Relaxed structures: Ba3YSb3

In Ba3YSb3, one Ba atom in 12 (4-fold site) was replaced by Ca, Rb or Sr. All runs used one cell of 28 atoms, in which the atoms and the lattice relaxed.

Ba3YSb3 (C2/c), relaxed in B3LYP:
{"group": "C2/c", "cell": {"a": 10.885, "b": 13.915, "c": 8.718, "beta": 119.79}, "sites": [["Ba", "4a", 0, 0, 0], ["Ba", "8f", 0.173, 0.2922, 0.6993], ["Sb", "4e", 0, 0.2153, 0.25], ["Sb", "8f", 0.2011, 0.4322, 0.0695], ["Y", "4e", 0, 0.4428, 0.25]]}

Ca substituting for Ba (4-fold site) in Ba3YSb3 (C2/c), 1 in 12, relaxed in r2SCAN:
28
Lattice="1.024 -6.8471 7.4525 1.0846 6.8458 7.4429 -10.6502 -0.047 0.0102" pbc="T T T"
Y -6.37 0.731 1.845
Sb -9.299 0.9 3.195
Ba -2.139 -0.017 3.742
Sb -5.559 -1.067 4.162
Ba -1.234 -4.006 5.191
Ba -6.503 2.803 5.207
Sb -8.57 -3.976 5.573
Y -8.541 -0.869 5.558
Sb -3.211 2.954 5.778
Ba -5.261 -4.028 5.978
Ba 0.105 2.847 5.987
Sb -0.804 -0.972 6.931
Sb -6.112 5.89 6.896
Ba 1.018 -6.84 7.447
Ba -4.264 -0.003 7.471
Sb -7.78 0.866 7.948
Sb -2.452 -5.93 7.998
Ba -8.651 -2.877 8.916
Ca -3.081 4.008 8.94
Sb -5.338 -2.967 9.338
Y -0.051 0.805 9.3
Sb -0.017 3.939 9.311
Ba -7.292 3.929 9.669
Ba -2.038 -2.866 9.765
Sb -2.951 1.018 10.617
Ba -6.421 -0.037 11.161
Sb 0.72 -0.946 11.691
Y -2.191 -0.789 13.065

Ca substituting for Ba (4-fold site) in Ba3YSb3 (C2/c), 1 in 12, relaxed in PBEsol:
28
Lattice="0.9747 -6.7221 7.3479 1.0576 6.736 7.349 -10.443 -0.0644 0.0352" pbc="T T T"
Y -6.258 0.712 1.842
Sb -9.127 0.882 3.166
Ba -2.107 -0.009 3.706
Sb -5.464 -1.057 4.144
Ba -1.257 -3.933 5.115
Ba -6.405 2.734 5.148
Sb -8.426 -3.943 5.525
Y -8.386 -0.874 5.504
Sb -3.151 2.885 5.695
Ba -5.16 -3.969 5.926
Ba 0.118 2.804 5.924
Sb -0.802 -0.959 6.835
Sb -5.982 5.752 6.831
Ba 0.973 -6.721 7.346
Ba -4.2 -0.005 7.386
Sb -2.438 -5.834 7.899
Sb -7.649 0.843 7.876
Ba -8.528 -2.829 8.811
Ca -3.075 4 8.795
Sb -5.256 -2.905 9.23
Y -0.078 0.81 9.18
Sb -0.029 3.9 9.198
Ba -1.997 -2.824 9.643
Ba -7.143 3.843 9.579
Sb -2.93 1.03 10.472
Ba -6.32 -0.047 11.037
Sb 0.684 -0.922 11.545
Y -2.176 -0.769 12.873

Ca substituting for Ba (4-fold site) in Ba3YSb3 (C2/c), 1 in 12, relaxed in HSE06:
28
Lattice="1.0223 -6.8265 7.4394 1.0832 6.8271 7.4315 -10.6228 -0.0472 0.0085" pbc="T T T"
Y -6.356 0.733 1.843
Sb -9.274 0.897 3.188
Ba -2.133 -0.02 3.737
Sb -5.549 -1.057 4.161
Ba -1.227 -3.996 5.183
Ba -6.486 2.795 5.197
Y -8.518 -0.869 5.547
Sb -8.545 -3.969 5.563
Sb -3.203 2.94 5.755
Ba -5.246 -4.013 5.965
Ba 0.101 2.839 5.978
Sb -0.798 -0.968 6.919
Sb -6.09 5.869 6.888
Ba 1.017 -6.821 7.435
Ba -4.25 0.002 7.461
Sb -7.76 0.862 7.936
Sb -2.447 -5.92 7.985
Ba -8.626 -2.867 8.9
Ca -3.081 4.019 8.914
Sb -5.322 -2.954 9.32
Y -0.049 0.805 9.285
Sb -0.012 3.93 9.297
Ba -2.032 -2.859 9.744
Ba -7.272 3.917 9.653
Sb -2.939 1.015 10.601
Ba -6.401 -0.037 11.144
Sb 0.72 -0.941 11.674
Y -2.183 -0.789 13.038

Ca substituting for Ba (4-fold site) in Ba3YSb3 (C2/c), 1 in 12, relaxed in B3LYP:
28
Lattice="1.092 -6.9645 7.5266 1.1153 6.9307 7.4928 -10.8428 -0.0179 -0.0329" pbc="T T T"
Y -6.462 0.746 1.826
Sb -9.452 0.918 3.188
Ba -2.169 -0.039 3.735
Sb -5.632 -1.086 4.138
Ba -6.588 2.89 5.234
Ba -1.184 -4.061 5.251
Sb -8.692 -3.984 5.575
Y -8.679 -0.846 5.57
Sb -3.278 3.021 5.838
Ba -5.359 -4.075 5.984
Ba 0.068 2.875 6.008
Sb -6.242 6.039 6.894
Sb -0.794 -0.977 6.982
Ba -4.306 -0.003 7.501
Sb -7.876 0.892 7.967
Sb -2.433 -5.993 8.06
Ba -8.73 -2.932 8.971
Ca -3.05 3.928 9.065
Sb -5.394 -3.027 9.391
Y 0.006 0.774 9.372
Sb 0.015 3.951 9.369
Ba -7.427 4.014 9.682
Ba -2.072 -2.897 9.836
Sb -2.941 0.981 10.706
Ba -6.496 -0.026 11.209
Sb 0.779 -0.99 11.778
Y -2.182 -0.808 13.205
Ba 2.199 -0.017 15

Rb substituting for Ba (4-fold site) in Ba3YSb3 (C2/c), 1 in 12, relaxed in r2SCAN:
28
Lattice="1.119 -6.8691 7.5484 1.0681 6.8363 7.5254 -10.6922 0.0394 -0.0394" pbc="T T T"
Y -6.384 0.832 1.854
Sb -9.328 0.947 3.203
Ba -2.178 -0.048 3.692
Sb -5.642 -0.81 4.349
Ba -1.116 -4.037 5.244
Ba -6.536 2.879 5.215
Sb -3.216 2.906 5.52
Sb -8.504 -3.875 5.623
Y -8.521 -0.768 5.62
Ba -5.174 -3.969 6.007
Ba 0.061 2.799 6.04
Sb -6.165 5.998 6.943
Sb -0.767 -0.908 6.985
Ba -4.221 0.079 7.53
Ba -9.62 6.864 7.496
Sb -2.357 -5.859 8.054
Sb -7.734 0.935 8.054
Ba -8.639 -2.844 8.992
Rb -3.393 3.951 9.03
Sb -5.331 -2.926 9.375
Y 0.039 0.777 9.43
Sb 0.073 3.843 9.401
Ba -2.016 -2.801 9.8
Ba -7.299 4.046 9.778
Sb -2.854 0.789 10.822
Ba -6.367 -0.001 11.283
Sb 0.846 -0.957 11.845
Y -2.098 -0.877 13.267

Rb substituting for Ba (4-fold site) in Ba3YSb3 (C2/c), 1 in 12, relaxed in PBEsol:
28
Lattice="1.0857 -6.7511 7.4413 1.0349 6.7214 7.421 -10.4852 0.0394 -0.0216" pbc="T T T"
Ba -10.48 0.03 -0.011
Y -6.262 0.826 1.844
Sb -9.15 0.94 3.164
Ba -2.133 -0.05 3.643
Sb -5.535 -0.797 4.314
Ba -6.445 2.839 5.148
Ba -1.123 -3.967 5.162
Sb -3.165 2.833 5.444
Sb -8.347 -3.829 5.555
Y -8.368 -0.761 5.558
Ba -5.058 -3.899 5.938
Ba 0.075 2.75 5.966
Sb -6.058 5.898 6.849
Sb -0.766 -0.901 6.88
Ba -4.155 0.077 7.435
Sb -2.324 -5.744 7.953
Sb -7.6 0.928 7.964
Ba -8.515 -2.795 8.87
Rb -3.355 3.885 8.906
Sb -5.248 -2.856 9.251
Y 0.025 0.769 9.3
Sb 0.056 3.803 9.271
Ba -1.974 -2.75 9.673
Ba -7.153 3.979 9.663
Sb -2.819 0.778 10.668
Ba -6.264 0 11.136
Sb 0.805 -0.949 11.691
Y -2.072 -0.867 13.09

Rb substituting for Ba (4-fold site) in Ba3YSb3 (C2/c), 1 in 12, relaxed in HSE06:
28
Lattice="1.1177 -6.8522 7.5402 1.0696 6.8148 7.5124 -10.6767 0.0372 -0.0417" pbc="T T T"
Y -6.369 0.83 1.85
Sb -9.308 0.938 3.195
Ba -2.181 -0.047 3.683
Sb -5.638 -0.811 4.346
Ba -1.106 -4.028 5.239
Ba -6.528 2.869 5.206
Sb -3.218 2.886 5.499
Sb -8.486 -3.872 5.614
Y -8.512 -0.768 5.617
Ba -5.169 -3.967 6.002
Ba 0.05 2.786 6.026
Sb -6.152 5.982 6.929
Sb -0.764 -0.906 6.973
Ba -4.212 0.075 7.517
Ba -9.598 6.841 7.477
Sb -2.354 -5.839 8.043
Sb -7.725 0.932 8.045
Ba -8.623 -2.841 8.977
Rb -3.375 3.931 9.014
Sb -5.325 -2.918 9.36
Y 0.041 0.767 9.417
Sb 0.083 3.823 9.379
Ba -2.016 -2.792 9.785
Ba -7.283 4.042 9.771
Sb -2.844 0.775 10.807
Ba -6.356 -0.002 11.266
Sb 0.843 -0.956 11.833
Y -2.089 -0.883 13.25

Sr substituting for Ba (4-fold site) in Ba3YSb3 (C2/c), 1 in 12, relaxed in r2SCAN:
28
Lattice="1.0281 -6.8454 7.4707 1.0734 6.8567 7.4748 -10.6745 -0.0351 0.0186" pbc="T T T"
Ba -0.001 -0.002 0.003
Y -6.402 0.759 1.87
Sb -9.326 0.914 3.222
Ba -2.142 -0.008 3.755
Sb -5.606 -1.007 4.229
Ba -1.217 -4.009 5.21
Ba -6.518 2.81 5.229
Sb -8.576 -3.963 5.617
Y -8.561 -0.844 5.602
Sb -3.213 2.942 5.697
Ba -5.263 -4.018 6.003
Ba 0.101 2.852 6.01
Sb -0.805 -0.955 6.954
Sb -6.112 5.879 6.958
Ba -4.282 0.004 7.494
Sb -2.465 -5.937 8.009
Sb -7.794 0.891 7.999
Sr -3.214 4.063 8.945
Ba -8.672 -2.857 8.959
Y -0.047 0.812 9.338
Sb -5.357 -2.948 9.364
Sb -0.012 3.94 9.352
Ba -7.349 3.956 9.739
Ba -2.049 -2.862 9.764
Sb -2.962 1.001 10.666
Ba -6.434 -0.021 11.219
Sb 0.732 -0.93 11.734
Y -2.189 -0.784 13.078

Sr substituting for Ba (4-fold site) in Ba3YSb3 (C2/c), 1 in 12, relaxed in PBEsol:
28
Lattice="0.9888 -6.7275 7.3678 1.0428 6.7431 7.3746 -10.4694 -0.0419 0.0395" pbc="T T T"
Ba 0 -0.003 0.004
Y -6.287 0.748 1.859
Sb -9.154 0.903 3.187
Ba -2.11 -0.003 3.711
Sb -5.509 -1 4.199
Ba -1.233 -3.941 5.133
Ba -6.423 2.753 5.163
Y -8.406 -0.843 5.543
Sb -8.427 -3.922 5.561
Sb -3.159 2.874 5.622
Ba -5.157 -3.958 5.946
Ba 0.112 2.804 5.942
Sb -0.802 -0.944 6.853
Sb -6 5.763 6.872
Ba -4.216 -0.001 7.401
Sb -2.439 -5.831 7.913
Sb -7.661 0.877 7.919
Ba -8.546 -2.81 8.847
Sr -3.191 4.008 8.817
Y -0.064 0.808 9.213
Sb -0.021 3.895 9.232
Sb -5.273 -2.885 9.251
Ba -2.006 -2.813 9.645
Ba -7.198 3.882 9.636
Sb -2.93 0.997 10.518
Ba -6.334 -0.026 11.084
Sb 0.696 -0.918 11.585
Y -2.173 -0.772 12.898

Sr substituting for Ba (4-fold site) in Ba3YSb3 (C2/c), 1 in 12, relaxed in HSE06:
28
Lattice="1.0282 -6.8269 7.4575 1.0715 6.8376 7.4613 -10.6474 -0.0335 0.0161" pbc="T T T"
Ba -0.001 -0.002 0.003
Y -6.386 0.762 1.866
Sb -9.3 0.912 3.213
Ba -2.137 -0.009 3.747
Sb -5.594 -1 4.224
Ba -1.21 -3.999 5.2
Ba -6.5 2.805 5.218
Sb -8.551 -3.955 5.604
Y -8.537 -0.844 5.59
Sb -3.205 2.93 5.681
Ba -5.248 -4.005 5.99
Ba 0.099 2.843 5.998
Sb -0.798 -0.951 6.94
Sb -6.094 5.865 6.944
Ba -4.269 0.005 7.48
Sb -2.458 -5.921 7.996
Sb -7.774 0.889 7.984
Ba -8.646 -2.85 8.942
Sr -3.207 4.053 8.926
Sb -5.342 -2.936 9.345
Y -0.042 0.811 9.321
Sb -0.01 3.931 9.334
Ba -2.044 -2.853 9.744
Ba -7.329 3.948 9.719
Sb -2.948 0.994 10.647
Ba -6.415 -0.021 11.198
Sb 0.732 -0.927 11.714
Y -2.18 -0.785 13.054

Sr substituting for Ba (4-fold site) in Ba3YSb3 (C2/c), 1 in 12, relaxed in B3LYP:
28
Lattice="1.0818 -6.9442 7.5419 1.1129 6.9442 7.5378 -10.8629 -0.0238 -0.0212" pbc="T T T"
Ba -0.001 0 0
Y -6.502 0.76 1.858
Sb -9.481 0.923 3.221
Ba -2.167 -0.018 3.774
Sb -5.684 -1.01 4.231
Ba -1.178 -4.063 5.268
Ba -6.586 2.868 5.262
Sb -8.703 -3.984 5.628
Y -8.692 -0.832 5.618
Sb -3.258 3.004 5.739
Ba -5.366 -4.059 6.014
Ba 0.081 2.892 6.042
Sb -0.797 -0.962 7.016
Sb -6.213 5.986 6.988
Ba -4.324 0.01 7.544
Sb -7.896 0.903 8.029
Sb -2.466 -6.026 8.069
Ba -8.751 -2.903 9.02
Sr -3.199 4.087 9.033
Sb -5.413 -3.009 9.423
Y -0.008 0.797 9.417
Sb 0.016 3.962 9.426
Ba -2.083 -2.906 9.828
Ba -7.481 4.016 9.771
Sb -2.969 0.993 10.757
Ba -6.506 -0.018 11.287
Sb 0.79 -0.946 11.829
Y -2.182 -0.788 13.195
